K5NBr2 (P4/mmm)

This crystal was built from K5NI2 (P4/mmm; itself a randomly generated crystal) by replacing I by Br.

Structure relaxed by PBE in the program VASP. Relaxed separately: the machine-learned potential SevenNet-0.

Computing times, on virtual CPUs of a shared server
Method | k-points | One run
PBE (VASP) | 8×8×3 | 3.5 min on 2 CPUs
r2SCAN (VASP) | 8×8×3 | 8.3 min on 4 CPUs
SevenNet-0 | n/a | under 1 s on 1 CPU
One run is the wall time to compute the 8-atom cell from scratch, at fixed geometry with those k-points, plus any analysis of its bands, orbitals and charges, which differs between methods.

A machine-learned potential finds that this structure, once disturbed, distorts and gains at least 33 meV per atom. The density of states is a broadened average over interpolated bands, and can be 20% or more from the value at the Fermi level itself. The orbitals' densities at the program's own Fermi level add up to more than the PBE density of states. Two such values in three are over 10% too low, and some by half. The formation energy's elemental references include the Br2 molecule.

The crystal is tetragonal (P4/mmm). Its primitive cell in extended XYZ format, in Å:
8
Lattice="4.8546 0 0 0 4.8546 0 0 0 11.7777" pbc="T T T"
N 2.427 2.427 0
K 2.427 0 10.168
K 0 2.427 1.609
K 2.427 0 1.609
K 0 2.427 10.168
K 2.427 2.427 5.889
Br 0 0 3.974
Br 0 0 7.804

Property | Method and value
Formation energy (eV/atom) | PBE gives −0.598, SevenNet-0 gives −0.692
Volume per atom (Å³) | PBE gives 34.70, SevenNet-0 gives 41.75
Bulk modulus (GPa) | SevenNet-0 gives 6
Density of states at E_F (states/eV per atom) | PBE gives 0.20

It has no band gap in PBE, and the states at the Fermi level are mainly N p.

At 0 K, SevenNet-0 finds it unstable, with imaginary vibration in a supercell of 32 atoms (down to 56i cm⁻¹).